Relaxed structures: Fddd InOF(101) on Imma SiB3(010)

1 cell of InOF(101) on 1 of SiB3(010), with [10-1] along [001]; the film is strained by −0.1% and −0.4% in the plane and +0.5% along its normal. The learned potential PET-MAD placed the film on the substrate, for up to three pairs of terminations. DFT then relaxed up to 6 Å on each side of the interface, with the rest of the substrate held and the rest of the film rigid, and the same atoms of each slab alone.

The interface (96 B, 28 F, 28 In, 28 O and 32 Si atoms), relaxed in r2SCAN+rVV10:
212
Lattice="6.1996 0 0 0 8.3524 0 0 0 60.48" pbc="T T F"
Si 6.019 2.188 7.419
Si 3.727 2.213 7.824
Si 6.197 0.407 8.814
Si 3.08 4.143 8.773
B 3.143 0.926 9.307
B 6.157 3.218 9.302
B 3.129 7.538 9.438
B 6.153 4.951 9.471
B 1.695 0.028 9.777
B 1.396 4.169 9.783
B 4.74 4.168 9.885
B 4.545 8.35 9.883
B 2.136 1.465 10.726
B 0.97 2.712 10.725
B 0.944 5.649 10.695
B 2.117 6.888 10.684
B 4.071 1.456 10.788
B 5.23 2.706 10.804
B 5.238 5.648 10.759
B 4.059 6.876 10.751
B 1.428 4.192 11.601
B 1.664 8.346 11.595
B 4.812 4.184 11.69
B 4.476 8.328 11.684
B 3.067 0.897 12.149
B 0.03 3.274 12.149
B 3.06 7.417 12.139
B 0.025 5.107 12.151
Si 3.115 4.177 12.681
Si 6.176 8.349 12.677
Si 2.706 1.936 13.864
Si 0.394 2.24 13.864
Si 0.394 6.112 13.864
Si 2.706 6.417 13.864
Si 6.184 0 15.06
Si 3.116 4.176 15.06
B 3.084 0.926 15.585
B 0.016 3.25 15.585
B 0.016 5.103 15.585
B 3.084 7.426 15.585
B 1.681 0 16.13
B 4.488 0 16.065
B 1.419 4.176 16.13
B 4.812 4.176 16.065
B 2.137 1.463 17.019
B 4.062 1.463 16.979
B 0.963 2.713 17.019
B 5.237 2.713 16.979
B 0.963 5.639 17.019
B 5.237 5.639 16.979
B 2.137 6.89 17.019
B 4.062 6.89 16.979
B 1.712 0 17.933
B 4.519 0 17.868
B 1.388 4.176 17.933
B 4.781 4.176 17.868
B 3.116 0.926 18.414
B 6.184 3.25 18.414
B 6.184 5.103 18.414
B 3.116 7.426 18.414
Si 0.016 0 18.939
Si 3.084 4.176 18.939
Si 3.494 1.936 20.135
Si 5.806 2.24 20.135
Si 5.806 6.112 20.135
Si 3.494 6.417 20.135
Si 0.016 0 21.331
Si 3.084 4.176 21.331
B 3.116 0.926 21.856
B 6.184 3.25 21.856
B 6.184 5.103 21.856
B 3.116 7.426 21.856
B 1.712 0 22.336
B 1.388 4.176 22.336
B 4.519 0 22.401
B 4.781 4.176 22.401
B 2.137 1.463 23.25
B 4.062 1.463 23.29
B 0.963 2.713 23.25
B 5.237 2.713 23.29
B 0.963 5.639 23.25
B 5.237 5.639 23.29
B 2.137 6.89 23.25
B 4.062 6.89 23.29
B 1.681 0 24.14
B 1.419 4.176 24.14
B 4.488 0 24.205
B 4.812 4.176 24.205
B 3.084 0.926 24.685
B 0.016 3.25 24.685
B 0.016 5.103 24.685
B 3.084 7.426 24.685
Si 6.184 0 25.21
Si 3.116 4.176 25.21
Si 2.706 1.936 26.406
Si 0.394 2.24 26.406
Si 0.394 6.112 26.406
Si 2.706 6.417 26.406
Si 6.185 0.02 27.599
Si 3.083 4.14 27.613
B 3.065 0.943 28.135
B 0.017 5.066 28.123
B 3.096 7.438 28.107
B 6.186 3.208 28.158
B 4.491 0.044 28.595
B 4.785 4.169 28.588
B 1.391 4.113 28.719
B 1.682 8.335 28.666
B 4.024 1.481 29.528
B 5.172 2.72 29.54
B 5.223 5.64 29.472
B 2.159 6.859 29.532
B 4.101 6.914 29.472
B 2.106 1.438 29.588
B 0.889 2.668 29.64
B 0.964 5.599 29.559
B 4.59 0.039 30.391
B 4.66 4.199 30.374
B 1.715 8.294 30.449
B 1.321 4.136 30.545
B 3.125 0.824 30.914
B 6.095 5.064 30.897
B 3.187 7.443 30.881
B 6.02 3.313 30.993
Si 3.005 4.367 31.578
Si 0.1 8.253 31.567
F 3.113 1.376 32.232
Si 5.928 6.19 32.492
Si 3.569 6.404 32.471
O 0.314 0.787 33.09
F 3.111 3.529 33.085
In 5.346 2.602 33.157
O 3.022 7.07 33.937
In 2.044 0.662 34.313
In 1.335 5.582 34.371
F 0.567 3.494 34.499
O 4.033 1.234 34.765
In 5.019 7.781 34.754
O 0.794 7.557 35.307
F 4.794 5.881 35.65
F 1.709 1.891 36.015
O 1.96 5.198 36.336
O 5.016 3.145 36.554
F 2.651 8.175 37.105
F 5.272 8.266 37.062
In 3.853 1.57 37.19
In 0.766 3.523 37.17
In 3.931 4.801 37.288
In 0.902 6.915 37.304
O 2.697 3.211 38.073
O 5.914 5.277 38.051
F 0.264 2.122 38.693
F 3.368 6.301 38.693
O 3.961 1.076 39.352
O 0.862 7.345 39.351
In 5.913 0.673 40.15
F 1.266 4.214 40.146
In 2.814 2.758 40.151
F 4.366 4.208 40.15
In 5.914 5.664 40.151
In 2.813 7.749 40.153
O 1.664 1.079 40.951
O 4.767 7.343 40.951
F 5.366 2.125 41.608
F 2.261 6.298 41.607
O 2.859 3.168 42.265
O 5.958 5.253 42.266
F 0.164 0.032 43.065
F 3.263 0.038 43.061
In 1.712 1.487 43.066
In 4.81 3.572 43.068
In 1.711 4.85 43.065
In 4.811 6.934 43.066
O 0.565 3.167 43.866
O 3.661 5.255 43.866
F 4.258 2.122 44.522
F 1.164 6.301 44.523
O 1.756 1.076 45.181
O 4.857 7.345 45.18
In 3.709 0.673 45.979
In 0.609 2.758 45.98
F 2.162 4.208 45.98
F 5.261 4.214 45.976
In 3.709 5.664 45.981
In 0.608 7.749 45.983
O 5.659 1.079 46.781
O 2.562 7.343 46.781
F 3.161 2.125 47.438
F 0.056 6.298 47.437
O 0.643 3.177 48.084
O 3.726 5.238 48.095
F 1.151 0.096 48.824
F 4.149 0.033 48.897
In 5.719 1.497 48.867
In 2.603 3.556 48.91
In 5.685 4.835 48.856
In 2.614 6.93 48.915
O 1.438 5.238 49.691
O 4.556 3.202 49.768
F 5.145 6.277 50.311
F 1.934 2.307 50.471
O 5.804 1.045 50.88
O 2.688 7.316 51.078
In 4.653 7.836 51.716
In 1.374 5.708 51.751
In 1.49 0.749 51.942
In 4.71 2.705 51.881
F 5.937 4.401 52.114
F 2.977 4.389 52.19
O 3.499 1.136 52.539
O 0.337 7.327 52.56
F 0.221 2.018 53.138

The strained slab of Fddd InOF(101) alone (28 F, 28 In and 28 O atoms), relaxed in r2SCAN+rVV10:
84
Lattice="6.1996 0 0 0 8.3524 0 0 0 33.6" pbc="T T F"
F 3.081 1.881 6.74
O 6.009 1.01 7.344
O 2.975 7.198 7.322
F 0.326 4.273 7.687
F 3.545 4.256 7.786
In 1.813 0.617 7.938
In 4.797 2.575 7.995
In 1.925 5.588 8.123
In 4.849 7.716 8.165
O 0.609 7.189 8.797
O 3.699 0.919 8.998
F 1.362 2.173 9.405
F 4.364 6.154 9.566
O 4.948 3.074 10.104
O 1.866 5.115 10.178
In 3.782 1.371 11.004
In 0.698 3.436 10.954
In 3.817 4.703 11.009
In 0.687 6.801 10.953
F 2.156 8.312 11.042
F 5.357 8.262 10.981
O 2.653 3.048 11.786
O 5.773 5.111 11.779
F 0.145 1.995 12.428
F 3.249 6.174 12.428
O 3.842 0.95 13.087
O 0.743 7.218 13.085
In 5.795 0.547 13.885
In 2.695 2.631 13.886
F 1.147 4.087 13.881
F 4.247 4.082 13.885
In 5.795 5.537 13.886
In 2.694 7.622 13.888
O 1.545 0.953 14.686
O 4.648 7.217 14.686
F 5.247 1.998 15.343
F 2.142 6.172 15.342
O 2.74 3.042 16
O 5.84 5.126 16.001
In 1.593 1.361 16.801
In 4.691 3.446 16.803
In 1.592 4.723 16.799
In 4.692 6.808 16.8
F 0.045 8.258 16.8
F 3.144 8.263 16.796
O 0.446 3.041 17.601
O 3.542 5.129 17.601
F 4.14 1.995 18.257
F 1.045 6.174 18.258
O 1.637 0.95 18.916
O 4.738 7.218 18.915
In 3.59 0.547 19.714
In 0.49 2.631 19.715
F 2.043 4.082 19.715
F 5.142 4.087 19.711
In 3.59 5.537 19.716
In 0.489 7.622 19.718
O 5.54 0.953 20.516
O 2.443 7.217 20.516
F 3.042 1.998 21.173
F 6.137 6.172 21.172
O 0.524 3.05 21.819
O 3.607 5.112 21.83
In 5.6 1.37 22.602
In 2.484 3.429 22.645
In 5.566 4.708 22.591
F 1.033 8.322 22.559
F 4.03 8.258 22.632
In 2.495 6.803 22.65
O 1.32 5.112 23.426
O 4.438 3.075 23.503
F 5.026 6.15 24.046
F 1.815 2.18 24.206
O 5.685 0.918 24.615
O 2.569 7.19 24.813
In 1.255 5.582 25.486
In 4.534 7.71 25.451
In 4.591 2.579 25.616
In 1.371 0.622 25.677
F 5.818 4.275 25.849
F 2.858 4.262 25.924
O 3.38 1.01 26.274
O 0.218 7.2 26.295
F 0.102 1.891 26.873
